Relaxed point defects in PdPtCd2Sm4O12 (R3)

Each is one defect in a periodic cell, named by the atoms that it adds and removes. Nearby atoms may have rearranged, and its site needn't be the most stable one. Unless it was free, the lattice is the bulk crystal's, which may come from another functional.

Sm in place of one Pt atom (Cd6O36Pd3Pt2Sm13, charge -1), loosely relaxed in r2SCAN:
60
Lattice="-8.5895 -4.9592 0 -8.5895 4.9592 0 -2.8632 -1.6531 -9.4675" pbc="T T T"
Pd -14.318 -1.66 -9.363
Pd -8.603 -1.652 -9.369
Pd -11.437 3.306 -9.363
O -16.067 -1.406 -8.374
O -4.599 -1.342 -8.38
O -13.173 -0.272 -8.409
O -7.5 -0.26 -8.403
O -10.765 1.637 -8.429
O -10.327 -5.296 -8.286
O -13.738 -3.29 -8.307
O -7.993 -3.298 -8.342
O -10.333 -1.349 -8.349
Sm -11.465 -3.31 -7.886
Sm -5.715 -3.296 -7.819
Sm -8.582 1.643 -7.793
Cd -5.761 -0.078 -6.826
Cd -17.087 0.009 -6.765
Cd -11.501 0.066 -6.837
O -6.591 -1.916 -6.069
O -15.058 0.191 -6.085
O -12.664 1.724 -6.085
O -12.368 -4.565 -5.994
O -9.916 -3.46 -6.006
O -12.09 -1.898 -6.013
O -9.537 0.395 -5.891
O -7.032 1.449 -5.883
O -9.205 3.088 -5.891
Sm -14.265 -1.757 -5.392
Sm -8.687 -1.649 -5.41
Sm -2.808 -1.561 -5.386
Pt -11.455 -3.307 -4.714
Pt -8.592 1.648 -4.635
Sm -14.306 1.641 -4.485
O -7.783 -3.069 -3.672
O -4.48 -1.659 -3.65
O -13.488 -0.261 -3.654
O -10.779 -4.88 -3.619
O -13.165 -3.104 -3.632
O -10.415 -1.929 -3.644
O -7.99 -0.014 -3.602
O -10.325 1.964 -3.591
O -7.459 3.008 -3.602
Sm -17.236 -0.065 -2.974
Sm -11.358 -0.024 -2.979
Sm -5.753 0.073 -2.991
Cd -14.282 -1.653 -2.1
Cd -8.602 -1.687 -2.137
Cd -2.881 -1.632 -2.103
O -15.594 -0.115 -1.168
O -12.133 1.428 -1.155
O -9.241 -3.5 -1.071
O -12.345 -1.298 -1.114
O -6.652 -1.32 -1.129
O -9.85 -0.199 -1.086
O -4.162 -0.146 -1.108
O -6.381 1.44 -1.14
O -9.532 3.681 -1.112
Sm -11.456 -3.311 -0.589
Sm -8.589 1.655 -0.601
Sm -14.314 1.648 -0.463

Cd in place of one O atom (Cd7O35Pd3Pt3Sm12, charge +2), loosely relaxed in r2SCAN:
60
Lattice="-8.5895 -4.9592 0 -8.5895 4.9592 0 -2.8632 -1.6531 -9.4675" pbc="T T T"
Pd -8.574 -1.672 -9.387
Pd -2.903 -1.668 -9.439
Pd -14.321 -1.645 -9.384
O -10.349 -1.39 -8.503
O -13.255 -0.159 -8.532
O -10.897 1.649 -8.436
O -10.376 -5.364 -8.308
O -7.968 -3.312 -8.336
O -16.013 -1.359 -8.263
O -13.697 -3.186 -8.172
O -4.544 -1.443 -8.243
O -7.591 -0.333 -8.156
Sm -11.421 -3.319 -7.834
Sm -8.665 1.705 -7.771
Sm -5.767 -3.299 -7.724
Cd -11.49 -0.065 -7.01
Cd -8.641 -4.918 -6.791
Cd -5.659 0.042 -6.597
O -12.194 -1.876 -6.099
O -9.861 -3.3 -5.992
O -12.223 -4.66 -5.917
O -6.347 -1.879 -5.883
O -9.654 0.467 -5.915
O -12.813 1.308 -5.873
O -7.114 1.471 -5.91
O -9.275 3.128 -5.861
O -15.417 0.323 -5.571
Sm -11.517 3.141 -5.55
Sm -14.333 -1.728 -5.48
Sm -8.593 -1.513 -5.412
Pt -11.418 -3.259 -4.713
Pt -5.73 -3.264 -4.592
Pt -8.648 1.653 -4.634
O -13.241 -3.039 -3.781
O -10.341 -1.798 -3.756
O -4.52 -1.84 -3.726
O -10.434 1.95 -3.661
O -7.411 -2.789 -3.56
O -7.999 0.023 -3.624
O -7.34 2.806 -3.59
O -13.906 -0.004 -3.492
Sm -16.429 -0.037 -3.205
Sm -11.543 -0.021 -3.128
Sm -5.778 -0.008 -3.05
Cd -10.646 -4.471 -2.695
Cd -14.151 -1.805 -2.064
Cd -8.654 -1.599 -2.091
Cd -11.563 3.04 -2.013
O -9.496 3.812 -1.439
O -6.583 -1.298 -1.176
O -9.944 -0.054 -1.229
O -4.01 -0.089 -1.194
O -12.277 1.248 -1.208
O -6.365 1.38 -1.153
O -9.376 -3.452 -1.086
O -12.273 -1.37 -1.129
O -15.563 -0.218 -1.116
Sm -8.59 1.722 -0.763
Sm -5.783 -3.325 -0.479
Sm -11.547 -3.234 -0.123

Cd in place of one Pd atom (Cd7O36Pd2Pt3Sm12, charge -2), relaxed in r2SCAN:
60
Lattice="-8.5895 -4.9592 0 -8.5895 4.9592 0 -2.8632 -1.6531 -9.4675" pbc="T T T"
Pd -14.321 -1.653 -9.376
Pd -8.593 -1.652 -9.427
Cd -11.447 3.299 -9.142
O -10.302 -1.455 -8.367
O -7.56 -0.271 -8.382
O -10.189 -5.038 -8.3
O -13.72 -3.283 -8.339
O -7.912 -3.213 -8.341
O -16.025 -1.358 -8.32
O -4.873 -1.345 -8.344
O -13.212 -0.31 -8.337
O -10.707 1.41 -8.322
Sm -11.464 -3.29 -7.808
Sm -14.323 1.647 -7.798
Sm -8.566 1.644 -7.804
Cd -5.761 0.001 -6.851
Cd -8.576 -4.934 -6.801
Cd -11.436 -0.024 -6.807
O -12.382 -4.62 -5.887
O -9.902 -3.434 -5.886
O -12.142 -1.895 -5.933
O -9.467 0.336 -5.887
O -15.208 0.387 -5.922
O -7.01 1.501 -5.886
O -12.727 1.552 -5.928
O -9.267 3.068 -5.927
O -6.394 -1.847 -5.84
Sm -8.592 -1.674 -5.356
Sm -14.332 -1.641 -5.383
Sm -2.849 -1.641 -5.286
Pt -11.472 -3.303 -4.657
Pt -14.297 1.654 -4.656
Pt -8.594 1.652 -4.657
O -13.241 -3.025 -3.655
O -7.474 -3.027 -3.656
O -16.058 -1.891 -3.688
O -10.37 -1.876 -3.692
O -13.602 -0.034 -3.729
O -10.371 1.898 -3.676
O -4.595 -1.946 -3.604
O -7.966 -0.002 -3.621
O -2.244 0.007 -3.626
Sm -5.732 -0.012 -3.088
Sm -11.448 0.004 -3.02
Sm -8.588 -4.949 -2.896
Cd -8.602 -1.654 -2.108
Cd -14.318 -1.644 -2.122
Cd -11.441 3.298 -2.066
O -9.354 -3.461 -1.256
O -15.488 -0.066 -1.277
O -9.477 3.54 -1.272
O -12.359 -1.288 -1.152
O -6.612 -1.289 -1.215
O -4.182 -0.117 -1.229
O -6.405 1.396 -1.237
O -9.89 -0.137 -1.146
O -12.131 1.419 -1.146
Sm -11.457 -3.316 -0.61
Sm -5.742 -3.293 -0.569
Sm -8.576 1.649 -0.584

Cd in place of one Pt atom (Cd7O36Pd3Pt2Sm12, charge -2), relaxed in r2SCAN:
60
Lattice="-8.5895 -4.9592 0 -8.5895 4.9592 0 -2.8632 -1.6531 -9.4675" pbc="T T T"
Pd -14.318 -1.662 -9.38
Pd -8.607 -1.652 -9.382
Pd -11.43 3.305 -9.381
O -13.705 -3.309 -8.353
O -16.076 -1.398 -8.405
O -10.359 -1.363 -8.386
O -4.589 -1.371 -8.38
O -13.195 -0.272 -8.404
O -7.498 -0.252 -8.42
O -10.761 1.628 -8.45
O -10.313 -5.27 -8.339
O -7.984 -3.287 -8.349
Sm -11.454 -3.32 -7.866
Sm -8.58 1.652 -7.805
Sm -5.72 -3.301 -7.647
Cd -17.17 -0.016 -6.802
Cd -11.448 0.003 -6.849
Cd -5.736 0 -6.838
O -12.324 -4.612 -5.977
O -9.903 -3.413 -5.988
O -12.144 -1.922 -6
O -6.47 -1.818 -5.996
O -15.209 0.247 -6.01
O -12.633 1.572 -6.013
O -9.473 0.346 -5.921
O -7.023 1.535 -5.918
O -9.288 3.058 -5.918
Sm -8.571 -1.673 -5.36
Sm -2.89 -1.655 -5.312
Sm -14.305 -1.644 -5.337
Pt -11.455 -3.311 -4.705
Pt -8.592 1.649 -4.662
Cd -14.308 1.642 -4.409
O -10.752 -4.877 -3.606
O -13.182 -3.129 -3.637
O -7.732 -2.995 -3.604
O -10.428 -1.907 -3.65
O -4.456 -1.745 -3.554
O -13.573 -0.25 -3.586
O -7.965 0.012 -3.616
O -10.31 1.926 -3.59
O -7.492 3.017 -3.613
Sm -17.173 0 -3.023
Sm -11.44 -0.011 -3.027
Sm -5.734 -0.003 -3.029
Cd -14.3 -1.69 -2.078
Cd -8.626 -1.649 -2.121
Cd -2.839 -1.632 -2.063
O -15.585 -0.113 -1.166
O -12.117 1.413 -1.164
O -6.41 1.41 -1.174
O -9.481 3.695 -1.163
O -9.237 -3.5 -1.082
O -12.339 -1.317 -1.126
O -6.665 -1.307 -1.125
O -9.875 -0.168 -1.127
O -4.175 -0.143 -1.125
Sm -11.447 -3.333 -0.599
Sm -8.607 1.66 -0.621
Sm -5.709 -3.293 -0.539

Pd in place of one O atom (Cd6O35Pd4Pt3Sm12, charge +2), loosely relaxed in r2SCAN:
60
Lattice="-8.5895 -4.9592 0 -8.5895 4.9592 0 -2.8632 -1.6531 -9.4675" pbc="T T T"
Pd -14.225 -1.61 -9.444
Pd -2.863 -1.647 -9.36
Pd -8.438 -1.677 -9.269
O -13.397 -3.256 -8.65
O -10.221 -5.215 -8.482
O -13.001 -0.37 -8.475
Sm -14.054 1.624 -8.548
O -15.998 -1.398 -8.398
O -10.241 -1.273 -8.394
O -4.537 -1.22 -8.298
O -7.349 -0.258 -8.286
O -10.924 1.751 -8.177
O -7.726 -3.046 -7.906
Sm -11.221 -3.236 -7.789
Sm -8.628 1.65 -7.787
Cd -5.486 0.473 -7.003
Cd -17.133 -0.025 -6.904
Cd -11.509 -0.028 -6.806
Pd -6.856 -1.673 -6.597
O -13.162 1.404 -6.202
O -12.2 -4.614 -5.999
O -9.279 3.005 -5.962
O -9.873 -3.451 -5.857
O -9.499 0.292 -5.915
O -12.2 -1.869 -5.816
O -6.987 1.518 -5.848
Sm -11.591 3.132 -5.723
Sm -14.401 -1.601 -5.167
O -15.755 0.202 -5.242
Sm -8.911 -1.672 -4.884
Pt -5.962 -3.244 -4.743
Pt -8.64 1.608 -4.654
Pt -11.485 -3.363 -4.631
O -4.648 -1.807 -4.01
O -10.492 1.86 -3.858
O -10.738 -4.978 -3.673
O -13.247 -3.155 -3.605
O -7.991 0.042 -3.492
O -7.448 -2.87 -3.37
O -7.563 2.864 -3.433
O -10.567 -2.042 -3.327
O -13.814 0.17 -3.344
Sm -17.101 -0.009 -3.148
Sm -5.776 -0.104 -2.991
Sm -11.545 0.028 -2.992
Cd -2.88 -1.65 -2.402
Cd -14.262 -1.784 -2.093
Cd -8.528 -1.6 -1.755
O -9.868 0.026 -1.304
O -9.166 -3.613 -1.245
O -12.391 -1.231 -1.125
O -15.677 -0.44 -1.115
O -6.207 1.304 -1.112
O -6.45 -1.386 -0.99
O -12.074 1.604 -1.049
O -3.924 -0.318 -0.916
O -9.692 3.636 -0.936
Sm -11.363 -3.28 -0.783
Sm -14.351 1.378 -0.829
Sm -8.438 1.709 -0.679

Pd in place of one O atom (Cd6O35Pd4Pt3Sm12, charge -2), loosely relaxed in r2SCAN:
60
Lattice="-8.5895 -4.9592 0 -8.5895 4.9592 0 -2.8632 -1.6531 -9.4675" pbc="T T T"
Pd -11.404 3.206 -9.212
O -13.302 -0.156 -8.628
O -13.574 -3.33 -8.511
O -10.376 -1.398 -8.535
O -7.489 -0.186 -8.501
O -7.871 -3.124 -8.308
O -4.637 -1.416 -8.324
O -10.945 1.496 -8.295
O -15.871 -1.412 -8.179
O -10.111 -5.041 -7.93
Sm -8.648 1.705 -7.926
Sm -11.422 -3.258 -7.776
Sm -5.725 -3.303 -7.735
Cd -5.706 0.088 -6.955
Cd -11.463 -0.098 -6.916
Cd -8.739 -4.872 -6.288
O -12.427 -1.803 -6.188
O -9.487 0.342 -6.05
O -7.073 1.459 -5.968
O -9.328 2.981 -5.986
O -9.957 -3.127 -5.897
O -6.265 -1.77 -5.854
O -15.287 0.437 -5.874
O -12.778 1.388 -5.871
O -12.391 -4.595 -5.812
Sm -11.538 3.236 -5.503
Sm -14.476 -1.671 -5.441
Sm -8.509 -1.549 -5.35
Pt -8.655 1.605 -4.72
Pt -5.746 -3.274 -4.633
Pt -11.51 -3.175 -4.647
O -10.499 1.78 -3.855
O -13.337 -3.011 -3.733
O -4.548 -1.95 -3.677
O -10.357 -1.743 -3.703
O -7.922 0.008 -3.665
O -7.521 2.974 -3.688
O -7.465 -2.886 -3.622
O -13.978 -0.043 -3.554
Pd -10.502 -4.896 -3.214
Sm -11.634 -0.02 -3.147
Sm -5.7 -0.045 -3.135
Sm -16.447 0.032 -2.682
Cd -8.619 -1.53 -2.076
Cd -14.145 -1.854 -2.027
Cd -11.637 3.012 -1.984
O -9.565 3.633 -1.822
O -9.97 0.04 -1.356
O -6.502 1.319 -1.292
O -12.203 -1.446 -1.215
O -6.54 -1.357 -1.212
O -4.12 -0.104 -1.235
O -12.409 1.22 -1.196
O -8.883 -3.444 -0.996
O -15.305 -0.431 -0.707
Sm -8.664 1.828 -0.729
Sm -11.202 -3.414 -0.64
Sm -5.83 -3.272 -0.142
Pd -11.451 -0.035 0
Pd -5.713 0.025 -0.005

Pd in place of one O atom (Cd6O35Pd4Pt3Sm12, charge +1, atomic moments summing to 0.9 μB), loosely relaxed in r2SCAN:
60
Lattice="-8.5895 -4.9592 0 -8.5895 4.9592 0 -2.8632 -1.6531 -9.4675" pbc="T T T"
Pd -8.473 -1.732 -9.386
Pd -11.419 3.305 -9.362
Pd -14.244 -1.666 -9.313
Sm -14.047 1.561 -8.59
O -10.265 -1.354 -8.494
O -10.274 -5.208 -8.419
O -13.606 -3.333 -8.389
O -12.971 -0.409 -8.426
O -7.825 -3.306 -8.268
O -7.419 -0.39 -8.278
O -10.808 1.717 -8.256
O -15.951 -1.334 -8.238
O -4.481 -1.3 -8.233
Sm -11.358 -3.231 -7.8
Sm -8.525 1.651 -7.794
Cd -8.603 -4.926 -6.794
Pd -6.994 -1.875 -6.773
Cd -11.474 -0.027 -6.824
Cd -5.566 0.276 -6.688
O -13.154 1.393 -6.244
O -12.145 -4.637 -5.988
O -9.501 0.382 -5.966
O -9.308 3.034 -6.008
O -9.869 -3.321 -5.914
O -12.185 -1.9 -5.898
O -7.02 1.605 -5.811
Sm -11.602 3.093 -5.824
Sm -14.335 -1.503 -5.186
O -15.714 0.31 -5.234
Sm -8.913 -1.542 -4.929
Pt -5.946 -3.098 -4.813
Pt -11.453 -3.338 -4.653
Pt -8.681 1.686 -4.652
O -4.601 -1.771 -4.036
O -10.551 1.856 -3.868
O -10.623 -4.883 -3.66
O -13.248 -3.209 -3.676
O -7.445 -2.71 -3.478
O -7.616 2.943 -3.452
O -10.553 -1.973 -3.389
O -13.65 -0.118 -3.447
O -8.099 0.156 -3.4
Sm -8.419 -4.854 -3.13
Sm -5.832 -0.092 -3.072
Sm -11.539 0.034 -2.876
Cd -2.819 -1.59 -2.455
Cd -14.277 -1.758 -2.099
Cd -8.523 -1.653 -1.813
O -9.226 -3.591 -1.175
O -6.438 -1.387 -1.154
O -15.605 -0.236 -1.153
O -6.214 1.33 -1.166
O -9.869 -0.145 -1.131
O -3.903 -0.332 -0.965
O -11.975 1.577 -0.995
O -12.464 -1.284 -0.934
O -9.643 3.595 -0.932
Sm -8.453 1.626 -0.731
Sm -11.395 -3.305 -0.599
Sm -14.25 1.502 -0.564

Pd in place of one O atom (Cd6O35Pd4Pt3Sm12, charge -1, atomic moments summing to 1 μB), loosely relaxed in r2SCAN:
60
Lattice="-8.5895 -4.9592 0 -8.5895 4.9592 0 -2.8632 -1.6531 -9.4675" pbc="T T T"
Pd -14.319 -1.672 -9.447
Pd -8.598 -1.652 -9.427
Pd -11.412 3.267 -9.286
O -13.289 -0.147 -8.606
O -13.616 -3.309 -8.462
O -10.411 -1.381 -8.521
O -7.515 -0.219 -8.438
O -4.629 -1.392 -8.327
O -10.937 1.559 -8.349
O -7.962 -3.187 -8.238
O -15.91 -1.373 -8.196
O -10.225 -5.234 -8.065
Sm -8.65 1.716 -7.902
Sm -11.434 -3.304 -7.82
Sm -5.747 -3.284 -7.747
Cd -11.484 -0.078 -6.947
Cd -5.709 0.083 -6.908
Cd -8.684 -4.905 -6.521
O -12.379 -1.837 -6.197
O -9.522 0.363 -6.023
O -7.091 1.481 -5.983
O -9.318 3.013 -5.951
O -9.942 -3.228 -5.947
O -6.279 -1.786 -5.869
O -15.276 0.42 -5.866
O -12.758 1.404 -5.88
O -12.363 -4.62 -5.846
Sm -14.432 -1.683 -5.444
Sm -8.541 -1.57 -5.405
Sm -11.513 3.243 -5.443
Pt -11.494 -3.211 -4.68
Pt -8.643 1.61 -4.706
Pt -5.731 -3.273 -4.645
O -10.362 -1.749 -3.758
O -13.314 -3.034 -3.74
O -4.54 -1.964 -3.651
O -7.911 -0.001 -3.683
O -10.436 1.832 -3.738
O -7.513 2.951 -3.656
O -7.449 -2.861 -3.64
O -13.947 -0.039 -3.567
Pd -10.505 -4.788 -3.073
Sm -5.695 -0.069 -3.096
Sm -11.61 -0.019 -3.142
Sm -16.452 0.034 -2.795
Cd -14.159 -1.849 -2.056
Cd -8.64 -1.549 -2.136
Cd -11.538 3.028 -1.997
O -9.494 3.773 -1.523
O -9.968 -0.004 -1.325
O -6.452 1.318 -1.259
O -12.239 -1.408 -1.201
O -6.599 -1.344 -1.177
O -4.123 -0.178 -1.154
O -12.353 1.258 -1.197
O -8.96 -3.412 -1.006
O -15.324 -0.362 -0.815
Sm -8.633 1.754 -0.734
Sm -11.291 -3.39 -0.59
Sm -5.792 -3.269 -0.256

Pd in place of one Sm atom (Cd6O36Pd4Pt3Sm11, charge +1), loosely relaxed in r2SCAN:
60
Lattice="-8.5895 -4.9592 0 -8.5895 4.9592 0 -2.8632 -1.6531 -9.4675" pbc="T T T"
Pd -8.583 -1.651 -9.409
Pd -11.449 3.302 -9.44
Pd -14.319 -1.656 -9.336
O -4.632 -1.362 -8.465
O -10.318 -5.232 -8.449
O -7.936 -3.273 -8.356
O -10.835 1.63 -8.438
O -13.658 -3.295 -8.292
O -16.066 -1.394 -8.289
O -10.308 -1.399 -8.347
O -13.223 -0.262 -8.299
O -7.498 -0.292 -8.347
Sm -11.388 -3.34 -7.803
Sm -5.719 -3.234 -7.774
Sm -8.647 1.615 -7.817
Cd -17.202 -0.074 -6.813
Cd -5.65 0.019 -6.813
Cd -11.507 0.054 -6.799
O -9.85 -3.491 -5.906
O -12.107 -1.972 -5.925
O -6.365 -1.825 -5.901
O -15.16 0.419 -5.898
O -9.541 0.361 -5.924
O -7.103 1.545 -5.921
O -3.666 0.054 -5.79
O -12.532 1.76 -5.792
O -9.577 3.142 -5.803
Sm -14.315 -1.654 -5.405
Sm -8.593 -1.649 -5.419
Pd -11.45 3.305 -4.85
Pt -11.434 -3.406 -4.677
Pt -5.642 -3.234 -4.669
Pt -8.692 1.688 -4.685
O -13.211 -3.045 -3.684
O -7.434 -3.002 -3.696
O -10.361 -1.958 -3.69
O -16.078 -1.909 -3.703
O -4.523 -1.843 -3.661
O -2.191 -0.109 -3.676
O -13.642 0.01 -3.677
O -7.994 0.032 -3.686
O -10.46 1.95 -3.673
Sm -17.108 0.019 -3.095
Sm -5.771 0.048 -3.079
Sm -11.47 -0.061 -3.024
Cd -14.32 -1.659 -2.137
Cd -8.584 -1.655 -2.141
Cd -2.859 -1.644 -1.94
O -9.269 -3.552 -1.239
O -6.604 -1.292 -1.209
O -15.598 -0.129 -1.211
O -4.172 -0.08 -1.209
O -6.402 1.424 -1.187
O -9.434 3.648 -1.231
O -12.384 -1.269 -1.12
O -9.9 -0.163 -1.137
O -12.112 1.397 -1.139
Sm -11.447 -3.28 -0.575
Sm -14.321 1.649 -0.568
Sm -8.582 1.634 -0.561

Pd in place of one Cd atom (Cd5O36Pd4Pt3Sm12, charge +2), loosely relaxed in r2SCAN:
60
Lattice="-8.5895 -4.9592 0 -8.5895 4.9592 0 -2.8632 -1.6531 -9.4675" pbc="T T T"
Pd -8.618 -1.691 -9.345
Pd -14.338 -1.613 -9.317
Pd -11.41 3.299 -9.324
O -10.192 -5.198 -8.317
O -7.996 -3.445 -8.324
O -13.755 -3.27 -8.287
O -10.347 -1.375 -8.344
O -16.176 -1.268 -8.314
O -4.554 -1.332 -8.298
O -7.474 -0.359 -8.308
O -13.199 -0.275 -8.325
O -10.819 1.645 -8.321
Sm -8.559 1.625 -7.851
Sm -11.492 -3.321 -7.849
Sm -5.716 -3.269 -7.847
Pd -8.59 -4.959 -6.997
Cd -11.451 -0.008 -6.814
Cd -5.724 0 -6.769
O -9.762 -3.551 -5.996
O -17.809 -1.727 -5.996
O -15.374 0.316 -6
O -12.29 -4.672 -5.938
O -12.041 -1.95 -5.947
O -6.475 -1.898 -5.937
O -9.478 0.465 -5.945
O -12.843 1.466 -5.938
O -6.995 1.599 -5.941
Sm -14.248 -1.619 -5.377
Sm -8.652 -1.61 -5.377
Sm -11.451 3.221 -5.374
Pt -11.385 -3.397 -4.696
Pt -5.835 -3.327 -4.693
Pt -8.549 1.754 -4.696
O -13.119 -3.072 -3.68
O -4.682 -2.008 -3.66
O -10.351 -1.933 -3.652
O -7.977 0.101 -3.666
O -7.533 -2.992 -3.627
O -16.018 -1.897 -3.63
O -2.207 -0.072 -3.639
O -13.704 0.01 -3.63
O -10.321 1.932 -3.637
Sm -8.579 -4.946 -3.011
Sm -11.468 0 -2.994
Sm -5.72 -0.018 -3.023
Cd -14.297 -1.684 -2.128
Cd -8.63 -1.63 -2.128
Cd -11.438 3.304 -2.126
O -6.678 -1.275 -1.159
O -9.205 -3.497 -1.07
O -12.411 -1.273 -1.066
O -15.597 -0.191 -1.124
O -9.928 -0.165 -1.08
O -4.157 -0.2 -1.103
O -6.346 1.399 -1.118
O -12.093 1.457 -1.128
O -9.506 3.72 -1.078
Sm -5.736 -3.307 -0.728
Sm -8.589 1.657 -0.572
Sm -11.451 -3.313 -0.543

Pd in place of one Cd atom (Cd5O36Pd4Pt3Sm12, charge +1, atomic moments summing to 1 μB), loosely relaxed in r2SCAN:
60
Lattice="-8.5895 -4.9592 0 -8.5895 4.9592 0 -2.8632 -1.6531 -9.4675" pbc="T T T"
Pd -8.597 -1.677 -9.356
Pd -14.317 -1.635 -9.348
Pd -11.407 3.298 -9.326
O -10.19 -5.216 -8.277
O -7.988 -3.375 -8.326
O -13.716 -3.286 -8.315
O -10.331 -1.371 -8.342
O -4.555 -1.35 -8.304
O -16.093 -1.307 -8.33
O -13.195 -0.28 -8.335
O -7.464 -0.321 -8.332
O -10.813 1.648 -8.32
Sm -5.73 -3.286 -7.856
Sm -11.458 -3.315 -7.821
Sm -8.555 1.65 -7.832
Pd -8.588 -4.959 -6.964
Cd -11.459 -0.006 -6.817
Cd -5.727 -0.002 -6.789
O -6.466 -1.9 -5.951
O -15.377 0.325 -5.995
O -9.223 3.17 -5.961
O -12.319 -4.649 -5.928
O -9.834 -3.506 -5.949
O -12.092 -1.924 -5.933
O -9.487 0.423 -5.936
O -12.833 1.484 -5.942
O -7.01 1.563 -5.929
Sm -14.3 -1.63 -5.374
Sm -8.645 -1.635 -5.379
Sm -11.447 3.251 -5.39
Pt -11.429 -3.357 -4.678
Pt -5.826 -3.321 -4.697
Pt -8.571 1.71 -4.682
O -13.19 -3.061 -3.664
O -4.67 -1.996 -3.671
O -7.957 0.047 -3.655
O -7.534 -3.008 -3.637
O -16.054 -1.897 -3.63
O -10.363 -1.929 -3.638
O -13.707 0.009 -3.641
O -2.221 -0.048 -3.634
O -10.342 1.93 -3.644
Sm -8.59 -4.947 -3.022
Sm -11.467 -0.001 -3.008
Sm -5.727 -0.019 -3.022
Cd -14.307 -1.678 -2.129
Cd -8.605 -1.634 -2.127
Cd -11.44 3.306 -2.134
O -9.198 -3.499 -1.073
O -12.389 -1.28 -1.102
O -6.652 -1.292 -1.142
O -15.589 -0.174 -1.122
O -9.888 -0.15 -1.13
O -4.14 -0.184 -1.112
O -6.364 1.41 -1.142
O -12.084 1.455 -1.135
O -9.499 3.719 -1.087
Sm -14.3 1.649 -0.656
Sm -11.439 -3.306 -0.556
Sm -8.581 1.652 -0.575

Pt in place of one O atom (Cd6O35Pd3Pt4Sm12, charge +2), loosely relaxed in r2SCAN:
60
Lattice="-8.5895 -4.9592 0 -8.5895 4.9592 0 -2.8632 -1.6531 -9.4675" pbc="T T T"
Pd -20.013 -1.643 -9.399
Pd -14.249 -1.639 -9.354
Pd -8.475 -1.712 -9.349
Sm -14.005 1.618 -8.55
O -10.221 -5.16 -8.542
O -13.534 -3.296 -8.472
O -10.278 -1.345 -8.476
O -16.021 -1.32 -8.367
O -12.995 -0.388 -8.431
O -4.48 -1.219 -8.297
O -10.834 1.732 -8.266
O -7.448 -0.388 -8.205
O -7.78 -3.051 -8.003
Sm -11.306 -3.246 -7.771
Sm -8.57 1.675 -7.795
Cd -17.169 0.003 -6.894
Cd -11.48 -0.01 -6.841
Cd -5.532 0.37 -6.805
Pt -6.958 -1.806 -6.661
O -13.108 1.424 -6.196
O -12.172 -4.647 -5.974
O -9.511 0.378 -5.952
O -9.289 3.051 -5.989
O -9.859 -3.422 -5.853
O -7.006 1.635 -5.867
O -12.129 -1.863 -5.808
Sm -11.561 3.113 -5.659
O -15.694 0.293 -5.299
Sm -14.316 -1.51 -5.157
Sm -9.023 -1.566 -4.887
Pt -5.967 -3.119 -4.812
Pt -8.641 1.673 -4.667
Pt -11.468 -3.382 -4.619
O -4.617 -1.891 -3.908
O -10.475 1.847 -3.807
O -10.713 -5.022 -3.718
O -13.261 -3.203 -3.659
O -7.472 -2.761 -3.474
O -8.06 0.12 -3.462
O -7.562 2.934 -3.494
O -13.733 0.02 -3.367
O -10.606 -2.051 -3.288
Sm -17.067 0.059 -3.219
Sm -5.821 -0.122 -3.072
Sm -11.553 0.026 -2.896
Cd -2.837 -1.629 -2.365
Cd -14.269 -1.798 -2.104
Cd -8.491 -1.639 -1.768
O -9.2 -3.623 -1.268
O -15.679 -0.351 -1.219
O -9.87 -0.102 -1.182
O -6.224 1.276 -1.185
O -6.393 -1.405 -1.119
O -12.456 -1.264 -0.983
O -12.009 1.588 -1.006
O -3.884 -0.313 -0.883
O -9.663 3.604 -0.916
Sm -14.299 1.379 -0.812
Sm -11.349 -3.281 -0.684
Sm -8.456 1.648 -0.715

Pt in place of one O atom (Cd6O35Pd3Pt4Sm12, charge -2), loosely relaxed in r2SCAN:
60
Lattice="-8.5895 -4.9592 0 -8.5895 4.9592 0 -2.8632 -1.6531 -9.4675" pbc="T T T"
Pd -14.198 -1.696 -9.384
Pd -11.493 3.174 -9.383
Pd -8.521 -1.744 -9.225
O -13.337 -3.278 -8.509
O -10.302 -5.401 -8.428
O -8.114 -3.567 -8.42
O -15.955 -1.435 -8.371
O -13.051 -0.401 -8.391
O -10.81 1.593 -8.352
O -4.564 -1.537 -8.285
O -10.281 -1.314 -8.275
Sm -14.366 1.4 -8.249
Sm -11.138 -3.333 -7.927
O -7.088 0.057 -7.928
Sm -8.589 1.716 -7.767
Cd -17.204 -0.043 -6.799
Cd -11.455 -0.04 -6.816
Cd -14.045 -4.064 -6.565
Pt -6.585 -1.444 -6.576
O -12.092 -4.6 -6.067
O -15.223 0.427 -6.114
O -12.877 1.432 -6.072
O -9.854 -3.364 -5.927
O -12.196 -1.917 -5.892
O -9.526 0.474 -5.881
O -9.413 3.112 -5.931
O -7.102 1.993 -5.845
Sm -3.052 -1.751 -5.514
Sm -8.805 -1.543 -5.148
Sm -14.275 -1.339 -5.123
Pt -5.851 -3.182 -4.845
Pt -11.45 -3.344 -4.685
Pt -8.66 1.783 -4.622
O -7.626 -3.064 -3.796
O -13.259 -3.237 -3.719
O -4.675 -1.872 -3.747
O -2.187 -0.063 -3.738
O -10.492 1.885 -3.727
O -10.514 -1.92 -3.526
O -8.009 0.184 -3.5
O -7.538 3.095 -3.534
O -13.669 -0.014 -3.39
Sm -8.629 -4.943 -3.003
Sm -11.489 0.032 -2.909
Sm -5.82 -0.125 -2.822
Cd -11.447 3.307 -2.265
Cd -14.235 -1.738 -2.067
Cd -8.781 -1.802 -2.034
O -6.804 -1.625 -1.387
O -9.403 -3.707 -1.158
O -15.647 -0.269 -1.184
O -9.815 -0.078 -1.199
O -12.281 -1.374 -1.078
O -9.592 3.501 -1.066
O -4.048 -0.372 -0.981
O -6.176 1.449 -0.994
O -12.044 1.502 -1.008
Sm -14.342 1.536 -0.69
Sm -8.412 1.61 -0.6
Sm -2.936 1.519 -0.347
